Relaxed point defects in MgCdCu3In3Si4S16 (P-4)

Each is one defect in a periodic cell, named by the atoms that it adds and removes. Nearby atoms may have rearranged, and its site needn't be the most stable one. Unless it was free, the lattice is the bulk crystal's, which may come from another functional.

S in place of one Si atom (Cd4Cu12In12Mg4S65Si15, charge +2), loosely relaxed in r2SCAN:
112
Lattice="11.3265 0 0 0 11.3265 0 0 0 19.4887" pbc="T T T"
Mg 0.005 0 0.009
Mg 5.663 0.005 0.009
Cd 2.833 2.837 0.018
Cd 8.495 2.826 0.018
Mg 5.663 5.658 0.005
Mg 11.323 5.661 0.009
Cd 2.838 8.486 -0.001
Cd 8.489 8.501 0
S 1.255 1.496 1.461
S 6.917 1.493 1.467
S 4.412 4.169 1.465
S 10.072 4.166 1.461
S 1.253 7.161 1.452
S 6.913 7.163 1.451
S 4.412 9.825 1.452
S 10.071 9.83 1.452
Si 0.001 2.831 2.539
Si 5.665 2.832 2.544
Si -0.001 8.496 2.532
Si 5.663 8.494 2.54
S 4.287 1.621 3.641
S 9.949 1.62 3.634
S 1.378 4.043 3.634
S 7.043 4.044 3.639
S 4.288 7.287 3.643
S 9.947 7.284 3.627
S 1.379 9.707 3.626
S 7.038 9.703 3.642
In 0.005 0.002 4.91
Cu 2.832 2.833 4.945
Cu 8.495 2.83 4.945
In 5.67 5.668 4.924
In 11.322 5.662 4.91
Cu 2.826 8.498 4.943
Cu 8.5 8.494 4.944
In 5.658 11.323 4.926
S 1.608 1.38 6.267
S 7.277 1.37 6.264
S 4.05 4.296 6.263
S 9.721 4.283 6.267
S 7.288 7.036 6.274
S 1.589 7.053 6.26
S 9.74 9.938 6.26
S 4.039 9.954 6.274
Si 2.823 0.008 7.336
Si 2.828 5.686 7.309
Si 8.504 5.654 7.334
Si 8.501 11.307 7.309
S 9.881 1.214 8.411
S 1.447 4.448 8.406
S 4.198 6.888 8.423
S 7.134 10.102 8.423
S 4.219 1.189 8.458
S 7.113 4.471 8.459
S 9.873 6.853 8.478
S 1.456 10.135 8.48
In 8.415 2.764 9.647
In 2.92 2.906 9.639
Cu 5.642 5.688 9.748
In 2.853 8.494 9.742
In 8.478 8.494 9.74
Cu 5.691 11.301 9.75
Cu 0.011 0.022 9.773
Cu 11.317 5.638 9.763
S 1.175 1.479 11.04
S 10.156 4.185 11.04
S 6.884 1.444 11.077
S 4.449 4.22 11.08
S 1.232 7.114 11.069
S 6.884 7.115 11.065
S 4.447 9.874 11.065
S 10.097 9.872 11.073
S 0.008 2.829 12.127
Si 0.003 8.493 12.134
Si 5.665 8.493 12.141
Si 5.667 2.83 12.155
S 4.286 1.598 13.215
S 9.964 1.641 13.235
S 1.371 4.011 13.231
S 7.045 4.061 13.219
S 4.293 7.275 13.228
S 9.94 7.275 13.208
S 1.388 9.714 13.21
S 7.038 9.71 13.227
Cu 2.804 2.845 14.505
Cu 8.524 2.794 14.5
Cu 2.85 8.51 14.534
Cu 8.478 8.475 14.535
In 5.667 5.677 14.555
In 11.265 5.731 14.627
In 0.063 11.253 14.634
In 5.659 11.306 14.55
S 7.313 1.371 15.806
S 4.014 4.284 15.806
S 1.633 7.044 15.826
S 9.696 9.939 15.832
S 1.62 1.39 15.868
S 9.706 4.271 15.863
S 7.278 7.031 15.86
S 4.049 9.955 15.859
Si 2.814 5.651 16.949
Si 2.85 0.004 16.969
Si 8.515 0.007 16.953
Si 8.48 5.656 16.968
S 4.179 1.272 18.021
S 9.843 1.26 18.018
S 1.484 4.401 18.017
S 7.15 4.39 18.021
S 4.163 6.894 18.005
S 9.825 6.909 18.021
S 1.503 10.078 18.02
S 7.162 10.094 18.008

S in place of one Si atom (Cd4Cu12In12Mg4S65Si15, charge +1, atomic moments summing to 0.8 μB), loosely relaxed in r2SCAN:
112
Lattice="11.3265 0 0 0 11.3265 0 0 0 19.4887" pbc="T T T"
Mg 11.324 0.001 0.003
Cd 2.829 2.838 0.009
Cd 8.498 2.823 0.01
Mg 0.004 5.659 0.003
S 1.259 7.168 1.445
S 10.07 9.819 1.446
S 1.253 1.495 1.46
S 6.906 1.491 1.453
S 4.42 4.17 1.454
S 10.075 4.166 1.461
S 6.918 7.156 1.457
S 4.409 9.83 1.457
Si 0.001 2.83 2.539
Si 5.664 2.831 2.537
Si 0.002 8.494 2.529
Si 5.664 8.494 2.533
S 4.288 1.624 3.64
S 9.951 1.619 3.635
S 1.377 4.043 3.635
S 7.042 4.037 3.638
S 4.29 7.289 3.642
S 9.954 7.282 3.629
S 1.376 9.706 3.629
S 7.038 9.699 3.641
In 0.003 -0.001 4.922
Cu 2.834 2.837 4.946
Cu 8.495 2.826 4.945
In 0 5.664 4.924
In 5.672 5.666 4.925
Cu 2.829 8.5 4.944
Cu 8.501 8.489 4.944
In 5.66 11.322 4.927
S 1.606 1.382 6.26
S 7.276 1.365 6.26
S 4.055 4.298 6.259
S 9.724 4.28 6.26
S 1.602 7.045 6.26
S 7.29 7.025 6.268
S 9.727 9.946 6.26
S 4.04 9.963 6.268
Si 2.824 0.015 7.34
Si 8.507 5.649 7.34
Si 2.835 5.679 7.326
Si 8.496 11.312 7.328
S 9.875 1.216 8.421
S 1.457 4.448 8.42
S 4.207 6.889 8.427
S 7.123 10.1 8.425
S 4.208 1.208 8.454
S 7.129 4.455 8.459
S 9.872 6.857 8.464
S 1.459 10.137 8.469
In 8.454 2.777 9.71
In 2.885 2.887 9.702
Cu 5.667 5.691 9.743
In 2.847 8.499 9.745
In 8.484 8.491 9.743
Cu 5.666 11.299 9.742
Cu 0.021 0.027 9.776
Cu 11.312 5.642 9.77
S 6.863 1.44 11.058
S 1.172 1.496 11.061
S 4.469 4.224 11.059
S 10.171 4.175 11.061
S 1.225 7.131 11.052
S 6.886 7.125 11.073
S 4.445 9.867 11.073
S 10.106 9.858 11.051
Si 0.002 8.495 12.147
S 0.013 2.839 12.192
Si 5.665 2.83 12.152
Si 5.665 8.496 12.162
S 1.598 4.258 13.149
S 9.713 1.385 13.159
S 4.288 1.626 13.237
S 7.042 4.031 13.242
S 4.29 7.275 13.244
S 9.965 7.266 13.229
S 1.361 9.724 13.233
S 7.04 9.715 13.244
Cu 8.536 2.687 14.503
Cu 2.79 2.962 14.494
Cu 2.829 8.509 14.54
Cu 8.498 8.48 14.541
In 0.044 5.683 14.558
In 5.673 5.666 14.554
In 5.656 11.321 14.556
In 11.27 11.304 14.559
S 1.601 1.397 15.788
S 9.721 4.26 15.79
S 7.253 1.37 15.896
S 4.066 4.288 15.882
S 7.294 7.024 15.852
S 1.636 7.057 15.874
S 9.69 9.924 15.884
S 4.034 9.963 15.852
Si 2.813 0.026 16.918
Si 8.511 5.634 16.921
Si 2.84 5.672 16.966
Si 8.485 11.311 16.972
S 9.825 1.247 18.029
S 4.145 1.27 18.007
S 1.501 4.413 18.028
S 7.179 4.389 18.009
S 4.177 6.921 18.038
S 9.841 6.887 18.003
S 1.486 10.098 18.004
S 7.148 10.063 18.044
Mg 5.641 0.009 19.477
Mg 5.684 5.653 19.477
Cd 2.826 8.517 19.468
Cd 8.503 8.469 19.471

S in place of one In atom (Cd4Cu12In11Mg4S65Si16, charge +1), relaxed in r2SCAN:
112
Lattice="11.3265 0 0 0 11.3265 0 0 0 19.4887" pbc="T T T"
Cd 8.495 2.839 -0.001
Mg 5.654 5.676 0.001
Mg 11.321 5.681 0.013
Cd 8.497 8.507 0.006
S 1.249 1.5 1.45
S 6.914 1.504 1.458
S 4.405 4.176 1.457
S 10.073 4.169 1.463
S 1.26 7.183 1.467
S 6.908 7.173 1.463
S 4.413 9.842 1.461
S 10.081 9.849 1.46
Si 0.008 2.839 2.536
Si 5.663 2.844 2.531
Si 0.008 8.52 2.542
Si 5.668 8.515 2.544
S 4.287 1.633 3.635
S 7.035 4.048 3.641
S 1.389 4.05 3.626
S 9.96 7.301 3.63
S 7.053 9.719 3.642
S 9.97 1.629 3.652
S 4.302 7.326 3.676
S 1.381 9.737 3.658
In 5.694 0.035 4.907
Cu 8.507 2.848 4.942
Cu 2.852 2.86 4.946
In 0.022 5.683 4.915
In 5.665 5.668 4.943
Cu 8.512 8.504 4.947
In 0.024 0.037 4.97
Cu 2.861 8.566 4.981
S 9.753 4.293 6.245
S 1.61 7.095 6.235
S 1.636 1.445 6.311
S 7.293 1.381 6.269
S 4.043 4.325 6.268
S 7.297 7.035 6.26
S 4.084 10.043 6.331
S 9.742 9.957 6.264
Si 2.772 5.68 7.331
Si 8.526 5.656 7.317
Si 8.51 11.318 7.339
Si 2.82 0.058 7.38
S 9.878 1.2 8.439
S 7.16 4.42 8.403
S 1.4 4.491 8.37
S 4.169 6.898 8.422
S 9.878 6.885 8.427
S 7.131 10.073 8.404
S 4.376 1.247 8.48
S 1.473 10.194 8.499
Cu 5.675 5.7 9.634
S 3.255 2.638 9.685
In 8.54 2.831 9.748
Cu 0.028 5.646 9.673
In 2.803 8.494 9.751
In 8.484 8.46 9.754
Cu 5.73 11.265 9.773
Cu 11.285 0.055 9.87
S 4.545 3.921 10.674
S 6.846 7.083 11.049
S 6.991 1.362 11.092
S 10.138 4.192 11.053
S 1.184 7.131 11.051
S 4.429 9.856 11.066
S 10.052 9.86 11.083
S 1.166 1.307 11.253
Si 5.699 2.679 12.13
Si 5.629 8.46 12.147
Si 0.003 2.788 12.157
Si 11.293 8.488 12.157
S 6.943 4.076 13.132
S 4.263 1.583 13.211
S 1.377 4.051 13.209
S 4.241 7.23 13.203
S 9.927 7.252 13.226
S 7.006 9.669 13.231
S 9.899 1.664 13.289
S 1.336 9.689 13.252
In 11.301 0.018 14.536
Cu 2.818 2.838 14.53
Cu 8.387 2.874 14.524
In 11.324 5.642 14.533
Cu 2.804 8.465 14.538
Cu 8.487 8.478 14.542
In 5.615 5.665 14.582
In 5.637 11.284 14.558
S 1.615 1.372 15.837
S 7.246 1.363 15.832
S 9.661 4.297 15.823
S 7.253 7.035 15.848
S 9.691 9.951 15.84
S 4.028 4.267 15.869
S 1.591 7.023 15.86
S 4.019 9.925 15.851
Si 8.485 0.001 16.935
Si 8.472 5.666 16.949
Si 2.815 11.321 16.94
Si 2.809 5.654 16.955
S 4.154 1.245 18.017
S 9.814 1.265 18.005
S 1.478 4.408 18.041
S 7.146 4.412 18.035
S 4.148 6.911 18.024
S 9.811 6.913 18.028
S 1.483 10.073 18.024
S 7.157 10.083 18.029
Mg 5.658 0.012 19.484
Mg 11.316 0.018 19.47
Cd 2.833 2.832 19.483
Cd 2.834 8.51 19.481

Cu in place of one S atom (Cd4Cu13In12Mg4S63Si16, charge +1), relaxed in r2SCAN:
112
Lattice="11.3265 0 0 0 11.3265 0 0 0 19.4887" pbc="T T T"
Cd 2.844 8.489 0.022
Cd 8.478 8.479 0.026
Mg 0.002 11.304 0.008
Mg 5.659 11.296 0.075
S 1.259 1.499 1.45
S 10.071 4.177 1.448
S 6.913 1.525 1.499
S 4.399 4.174 1.47
S 1.262 7.14 1.47
S 6.935 7.096 1.482
S 4.429 9.758 1.538
S 10.084 9.806 1.481
Si 0.001 2.838 2.507
Si 5.676 2.882 2.56
Si 5.681 8.392 2.599
Si 0.012 8.468 2.552
S 9.945 1.642 3.614
S 1.387 4.073 3.596
S 7.073 9.651 3.634
S 4.344 1.648 3.715
S 6.972 4.094 3.737
S 4.313 7.207 3.741
S 9.966 7.266 3.671
S 1.383 9.686 3.657
Cu 2.633 2.575 4.738
Cu 8.5 2.869 4.912
Cu 2.856 8.49 4.95
In 5.739 11.275 4.917
In 11.266 11.287 4.882
In 11.324 5.647 4.962
Cu 8.472 8.44 4.988
In 5.432 5.456 5.233
S 7.316 1.366 6.22
S 1.733 6.92 6.229
S 4.037 10.025 6.245
S 1.495 1.414 6.256
S 9.733 4.263 6.284
S 7.227 6.965 6.251
S 9.716 9.922 6.271
Cu 4.098 3.611 6.752
Si 2.834 0.102 7.279
Si 8.484 5.649 7.327
Si 8.51 11.322 7.336
Si 2.935 5.562 7.351
S 4.211 1.527 8.229
S 9.878 1.222 8.417
S 7.115 4.411 8.422
S 4.261 6.847 8.415
S 9.861 6.874 8.406
S 7.106 10.139 8.41
S 1.489 4.435 8.459
S 1.543 10.233 8.464
Cu 5.643 0.14 9.629
Cu 11.314 0.028 9.747
Cu 5.695 5.644 9.745
Cu 11.312 5.676 9.728
In 2.863 8.498 9.7
In 8.493 8.512 9.717
In 8.507 2.813 9.751
In 2.803 2.875 9.904
S 6.863 1.474 11.041
S 10.142 4.187 11.027
S 1.237 7.144 11.016
S 6.893 7.147 11.041
S 4.476 9.917 10.955
S 10.111 9.878 11.029
S 1.227 1.422 11.109
S 4.464 4.248 11.108
Si 0.007 8.509 12.122
Si 5.677 8.551 12.101
Si 0.002 2.823 12.173
Si 5.684 2.85 12.173
S 4.306 1.626 13.24
S 9.948 1.61 13.242
S 1.371 4.053 13.239
S 7.058 4.069 13.242
S 4.296 7.335 13.185
S 9.966 7.284 13.205
S 1.368 9.727 13.22
S 7.047 9.752 13.204
In 5.661 5.711 14.522
Cu 2.835 8.514 14.525
Cu 8.497 8.508 14.512
In 5.671 0.005 14.567
Cu 2.837 2.835 14.55
Cu 8.5 2.837 14.557
In 0.001 5.683 14.557
In 0.002 11.325 14.578
S 4.056 4.317 15.828
S 1.626 7.058 15.846
S 7.288 7.058 15.84
S 1.635 1.373 15.871
S 7.284 1.38 15.872
S 9.718 4.299 15.86
S 4.055 9.948 15.856
S 9.697 9.95 15.861
Si 2.843 5.682 16.935
Si 8.491 5.674 16.94
Si 2.845 11.316 16.963
Si 8.49 11.324 16.966
S 1.514 4.423 18.02
S 7.157 4.415 18.017
S 4.172 6.927 18.031
S 9.818 6.927 18.032
S 1.511 10.062 18.045
S 4.184 1.221 18.068
S 9.832 1.242 18.05
S 7.161 10.083 18.071
Cd 2.845 2.835 19.466
Cd 8.486 2.835 19.473
Mg 0.004 5.673 19.468
Mg 5.659 5.658 19.481

Cu in place of one S atom (Cd4Cu13In12Mg4S63Si16, charge -1), relaxed in r2SCAN:
112
Lattice="11.3265 0 0 0 11.3265 0 0 0 19.4887" pbc="T T T"
Mg 5.686 5.671 0.006
Mg 0.023 11.31 0.021
Mg 5.653 11.251 0.005
Cd 2.871 8.494 0.052
Cd 8.51 8.5 0.059
S 6.989 1.41 1.355
S 1.319 1.475 1.442
S 4.491 4.104 1.409
S 10.171 4.151 1.415
S 1.281 7.142 1.465
S 6.94 7.141 1.455
S 4.445 9.783 1.512
S 10.13 9.809 1.498
Si 0.082 2.826 2.522
Si 5.834 2.809 2.458
Si 5.668 8.401 2.621
Si 0.04 8.454 2.587
S 7.213 4.059 3.407
S 4.435 1.597 3.568
S 10.023 1.629 3.614
S 1.442 4.058 3.618
S 7.092 9.662 3.626
S 4.38 7.185 3.73
S 9.99 7.246 3.67
S 1.42 9.629 3.714
Cu 2.838 2.631 4.731
Cu 8.513 2.871 4.86
In 0.019 11.3 4.915
In 5.737 11.276 4.906
In 0.037 5.641 5.009
Cu 2.882 8.349 4.997
Cu 8.496 8.426 4.986
In 5.475 5.082 5.139
S 1.612 1.447 6.205
S 7.313 1.401 6.189
S 7.213 6.932 6.157
S 4.04 10.009 6.238
S 9.704 4.278 6.277
S 1.723 6.844 6.32
S 9.717 9.965 6.256
Cu 4.133 3.626 6.857
Si 8.511 0.045 7.313
Si 2.865 0.1 7.286
Si 8.441 5.694 7.288
Si 2.807 5.334 7.504
S 4.214 1.487 8.286
S 9.867 1.266 8.424
S 7.087 4.462 8.44
S 9.809 6.905 8.423
S 7.095 10.192 8.39
S 4.129 6.788 8.481
S 1.52 10.263 8.455
S 1.192 4.484 8.675
Cu 5.62 0.138 9.65
In 8.473 2.868 9.737
In 2.828 8.491 9.66
In 8.451 8.543 9.679
Cu 11.297 0.056 9.752
In 2.723 2.929 9.785
Cu 5.655 5.692 9.771
Cu 11.12 5.765 9.885
S 4.436 9.929 10.974
S 10.066 9.913 11.032
S 1.183 1.464 11.12
S 6.856 1.482 11.054
S 4.431 4.224 11.091
S 1.176 7.199 11.054
S 6.872 7.181 11.052
S 9.994 4.219 11.181
Si 5.645 8.573 12.099
Si 11.295 8.561 12.134
Si 5.641 2.844 12.157
Si 11.278 2.844 12.183
S 1.341 4.066 13.248
S 4.273 7.345 13.193
S 9.936 7.332 13.237
S 1.349 9.762 13.234
S 7.02 9.762 13.223
S 4.277 1.622 13.254
S 9.925 1.615 13.284
S 7.013 4.059 13.252
Cu 2.814 2.85 14.547
In 5.648 5.721 14.504
In 11.316 5.715 14.535
Cu 2.807 8.525 14.522
Cu 8.462 8.53 14.538
In 5.661 0.025 14.571
In 11.322 0.023 14.583
Cu 8.468 2.851 14.569
S 4.048 4.328 15.818
S 9.707 4.325 15.841
S 4.043 9.95 15.847
S 1.63 1.381 15.882
S 7.283 1.38 15.893
S 1.62 7.064 15.855
S 7.27 7.058 15.851
S 9.705 9.953 15.858
Si 2.844 5.685 16.936
Si 8.495 5.687 16.944
Si 2.837 11.315 16.958
Si 8.502 11.318 16.967
S 4.19 1.22 18.028
S 9.859 1.231 18.032
S 1.525 4.418 18.014
S 7.184 4.421 18.029
S 4.174 6.922 18.033
S 9.828 6.937 18.031
S 7.183 10.044 18.034
S 1.522 10.058 18.053
Cd 2.876 2.833 19.465
Cd 8.54 2.846 19.482
Mg 0.036 5.69 19.459

Cu in place of one S atom (Cd4Cu13In12Mg4S63Si16, charge -3), relaxed in r2SCAN:
112
Lattice="11.3265 0 0 0 11.3265 0 0 0 19.4887" pbc="T T T"
Mg 5.631 11.258 0.023
Mg 5.667 5.698 0.055
Cd 2.857 8.48 0.068
Cd 8.463 8.502 0.063
Mg 0.014 11.299 0.05
S 10.177 4.152 1.343
S 6.977 1.416 1.359
S 1.339 1.489 1.414
S 4.483 4.096 1.428
S 1.188 7.115 1.373
S 6.922 7.177 1.492
S 4.411 9.796 1.518
S 10.078 9.805 1.499
Si 0.086 2.841 2.476
Si 5.826 2.802 2.492
Si 11.301 8.408 2.55
Si 5.624 8.422 2.664
S 7.191 4.086 3.405
S 10.025 1.624 3.524
S 4.45 1.591 3.615
S 1.41 4.074 3.603
S 4.324 7.1 3.624
S 1.383 9.548 3.649
S 9.94 7.221 3.67
S 6.977 9.693 3.729
Cu 2.769 2.599 4.673
Cu 8.596 2.941 4.768
In 11.321 11.253 4.834
Cu 2.782 8.16 4.912
In 11.32 5.628 5.047
Cu 8.468 8.455 4.993
In 5.4 5.063 5.219
In 5.633 11.311 5.189
S 1.58 1.342 6.122
S 7.541 1.379 6.065
S 3.909 9.725 6.122
S 7.193 6.953 6.173
S 9.667 4.277 6.301
S 9.796 9.915 6.265
S 1.693 6.759 6.361
Cu 4.052 3.476 6.924
Si 2.905 11.299 7.117
Si 8.622 0.053 7.292
Si 8.403 5.71 7.311
S 4.578 1.26 7.512
Si 2.727 5.196 7.589
S 9.942 1.28 8.435
S 9.807 6.881 8.437
S 7.17 10.25 8.367
S 7.067 4.49 8.493
S 4.097 6.675 8.52
S 1.601 10.343 8.51
S 1.199 4.38 8.791
Cu 5.541 0.289 9.427
In 2.856 8.476 9.625
In 8.484 8.569 9.648
In 8.509 2.878 9.727
Cu 0.003 0.105 9.809
In 3.137 2.772 9.827
Cu 5.652 5.686 9.893
Cu 11.141 5.737 9.887
S 4.474 10.038 10.823
S 6.74 1.583 10.922
S 1.18 7.203 11.045
S 10.086 9.917 11.019
S 6.88 7.29 11.059
S 1.127 1.459 11.236
S 9.963 4.226 11.218
S 4.542 4.566 11.584
Si 5.664 8.746 12.034
Si 11.302 8.561 12.123
Si 11.232 2.808 12.204
Si 5.719 2.945 12.219
S 4.27 7.614 13.17
S 1.33 9.784 13.234
S 7.057 9.897 13.188
S 9.849 1.615 13.346
S 4.323 1.673 13.267
S 1.281 4.048 13.297
S 9.936 7.363 13.254
S 7.194 3.95 13.37
In 5.546 5.668 14.101
In 11.296 5.72 14.542
Cu 8.397 8.555 14.519
In 11.294 0.043 14.557
In 5.661 0.078 14.584
Cu 2.813 2.86 14.554
Cu 2.77 8.616 14.563
Cu 8.539 2.798 14.754
S 4.07 4.392 15.74
S 7.185 6.991 15.695
S 1.62 7.098 15.849
S 1.616 1.387 15.884
S 9.738 4.342 15.946
S 4.051 9.986 15.881
S 9.671 9.958 15.857
S 7.248 1.39 16.005
Si 2.882 5.721 16.885
Si 8.407 5.723 16.88
Si 2.828 0.015 16.971
Si 8.48 11.299 17
S 4.182 1.244 18.044
S 1.56 4.443 17.964
S 7.132 4.466 18.035
S 4.184 6.941 18.044
S 9.74 6.986 17.978
S 7.141 10.027 18.045
S 9.833 1.204 18.083
S 1.521 10.076 18.072
Mg 11.299 5.688 19.321
Cd 2.876 2.878 19.45
Cd 8.483 2.871 19.459

Cu in place of one S atom (Cd4Cu13In12Mg4S63Si16, charge -2, atomic moments summing to 0.7 μB), relaxed in r2SCAN:
112
Lattice="11.3265 0 0 0 11.3265 0 0 0 19.4887" pbc="T T T"
Cd 8.493 2.852 0.001
Cd 8.472 8.512 0.033
Mg 0.011 11.306 0.016
Mg 5.647 11.27 0.027
Mg 5.673 5.679 0.064
Cd 2.859 8.494 0.068
S 6.982 1.417 1.397
S 1.319 1.479 1.418
S 4.479 4.082 1.436
S 10.153 4.149 1.395
S 1.218 7.131 1.411
S 6.942 7.173 1.471
S 4.429 9.795 1.512
S 10.086 9.812 1.477
Si 0.077 2.826 2.496
Si 5.811 2.796 2.518
Si 5.644 8.415 2.643
Si 11.311 8.436 2.55
S 7.15 4.084 3.472
S 4.438 1.58 3.643
S 10.019 1.623 3.567
S 1.418 4.059 3.607
S 4.343 7.108 3.623
S 1.389 9.598 3.643
S 9.947 7.241 3.663
S 7.01 9.684 3.699
Cu 2.768 2.598 4.706
Cu 8.574 2.928 4.809
Cu 2.815 8.234 4.867
In 0.006 11.271 4.869
In 11.324 5.633 5.009
Cu 8.467 8.449 4.994
In 5.672 11.281 5.137
In 5.353 5.053 5.247
S 7.498 1.373 6.108
S 3.943 9.767 6.129
S 1.601 1.359 6.178
S 7.176 6.935 6.15
S 9.683 4.291 6.293
S 1.725 6.792 6.283
S 9.786 9.918 6.267
Cu 3.996 3.465 7.091
Si 2.922 11.306 7.161
Si 8.604 0.034 7.307
Si 8.405 5.714 7.293
Si 2.722 5.29 7.562
S 4.566 1.242 7.693
S 9.927 1.263 8.446
S 9.786 6.924 8.411
S 7.162 10.202 8.372
S 7.074 4.477 8.461
S 4.109 6.743 8.471
S 1.587 10.308 8.497
S 1.105 4.517 8.705
Cu 5.612 0.184 9.522
In 2.889 2.92 9.626
In 2.837 8.475 9.641
In 8.493 2.871 9.722
In 8.476 8.563 9.693
Cu 0.031 0.101 9.805
Cu 5.639 5.685 9.812
Cu 11.079 5.812 9.905
S 4.462 9.955 10.9
S 6.774 1.546 10.974
S 10.096 9.931 11.033
S 1.177 7.206 11.06
S 6.884 7.211 11.051
S 1.198 1.519 11.154
S 9.967 4.238 11.196
S 4.412 4.375 11.248
Si 5.631 2.928 12.146
Si 5.66 8.627 12.065
Si 11.311 8.578 12.138
Si 11.276 2.853 12.172
S 4.287 1.661 13.245
S 4.285 7.423 13.181
S 1.359 9.782 13.242
S 7.032 9.81 13.204
S 9.899 1.641 13.29
S 1.319 4.083 13.271
S 7.058 4.05 13.278
S 9.948 7.358 13.25
In 5.642 5.732 14.424
In 5.657 0.066 14.548
Cu 2.812 2.864 14.545
In 11.313 5.725 14.546
Cu 2.81 8.551 14.535
Cu 8.452 8.556 14.53
In 11.315 0.057 14.554
Cu 8.486 2.855 14.608
S 4.057 4.357 15.795
S 7.249 7.067 15.823
S 4.053 9.976 15.847
S 1.627 1.393 15.883
S 7.269 1.403 15.913
S 9.707 4.341 15.876
S 1.626 7.084 15.863
S 9.697 9.982 15.852
Si 2.859 5.703 16.929
Si 8.465 5.707 16.935
Si 2.841 0.005 16.957
Si 8.49 0.009 16.968
S 4.195 1.235 18.031
S 1.537 4.423 17.994
S 7.159 4.453 18.046
S 9.803 6.964 18.009
S 7.158 10.066 18.025
S 9.838 1.242 18.053
S 4.178 6.923 18.06
S 1.527 10.07 18.053
Mg 11.324 5.672 19.403
Cd 2.879 2.845 19.459

Cu in place of one Mg atom (Cd4Cu13In12Mg3S64Si16, charge -1), relaxed in r2SCAN:
112
Lattice="11.3265 0 0 0 11.3265 0 0 0 19.4887" pbc="T T T"
Cu 0.005 0.004 -0.001
Cd 2.764 2.77 0.045
Mg 0 5.664 0.02
Mg 5.663 5.664 0.001
Cd 8.564 8.559 0.048
S 1.161 1.423 1.398
S 6.913 1.501 1.438
S 4.402 4.154 1.438
S 6.925 7.173 1.439
S 4.412 9.826 1.44
S 10.17 9.907 1.396
S 10.056 4.158 1.452
S 1.271 7.168 1.453
Si 5.659 2.829 2.514
Si 11.318 2.788 2.487
Si 0.009 8.539 2.487
Si 5.667 8.498 2.514
S 4.284 1.621 3.622
S 9.934 1.622 3.638
S 1.366 4.013 3.599
S 7.032 4.036 3.625
S 4.295 7.29 3.626
S 9.96 7.315 3.599
S 1.393 9.704 3.638
S 7.043 9.706 3.622
In 0 0 4.888
In 5.663 0 4.911
Cu 2.819 2.828 4.929
Cu 8.491 2.836 4.942
In 0 5.664 4.862
In 5.663 5.663 4.915
Cu 2.835 8.49 4.943
Cu 8.507 8.499 4.93
S 1.607 1.365 6.25
S 4.047 4.289 6.241
S 9.722 4.305 6.235
S 1.605 7.02 6.236
S 7.279 7.037 6.242
S 9.72 9.962 6.249
S 7.271 1.369 6.254
S 4.056 9.956 6.255
Si 2.83 0.001 7.333
Si 8.497 -0.001 7.333
Si 2.825 5.657 7.326
Si 8.502 5.668 7.325
S 4.202 1.215 8.433
S 9.868 1.217 8.43
S 1.459 4.444 8.432
S 7.13 4.454 8.427
S 4.197 6.871 8.427
S 9.867 6.881 8.432
S 1.46 10.11 8.43
S 7.125 10.111 8.433
Cu 0 0 9.742
Cu 5.663 0 9.742
In 2.832 2.831 9.746
In 8.495 2.831 9.741
Cu 0 5.662 9.742
Cu 5.663 5.662 9.741
In 2.832 8.494 9.741
In 8.494 8.494 9.745
S 1.219 1.457 11.06
S 6.884 1.457 11.058
S 4.452 4.198 11.062
S 10.108 4.202 11.059
S 1.218 7.122 11.057
S 6.874 7.127 11.062
S 4.443 9.869 11.057
S 10.107 9.869 11.059
Si 0.001 8.496 12.149
Si -0.001 2.829 12.151
Si 5.668 2.825 12.158
Si 5.658 8.502 12.157
S 9.963 1.608 13.241
S 7.036 4.044 13.248
S 1.366 4.054 13.236
S 4.291 7.282 13.248
S 9.96 7.273 13.236
S 1.362 9.718 13.24
S 4.307 1.608 13.254
S 7.02 9.719 13.253
Cu 2.835 2.834 14.541
Cu 8.492 8.493 14.541
In 0.002 0.001 14.6
In 5.663 -0.001 14.625
Cu 8.499 2.82 14.555
In 0 5.663 14.579
In 5.663 5.663 14.573
Cu 2.827 8.507 14.554
S 1.62 1.396 15.854
S 7.313 1.366 15.891
S 4.038 4.294 15.864
S 9.707 4.283 15.87
S 1.618 7.046 15.87
S 7.288 7.034 15.863
S 9.708 9.932 15.853
S 4.014 9.959 15.89
Si 2.789 0.009 16.997
Si 2.829 5.668 16.97
Si 8.496 5.66 16.971
Si 8.538 11.318 16.998
S 4.158 1.271 18.034
S 1.502 4.415 18.049
S 4.153 6.925 18.049
S 9.823 6.912 18.05
S 7.169 10.056 18.036
S 9.903 1.156 18.092
S 7.173 4.403 18.05
S 1.424 10.17 18.092
Cd 8.556 2.763 19.438
Cd 2.77 8.563 19.439
Mg 5.662 0 19.468
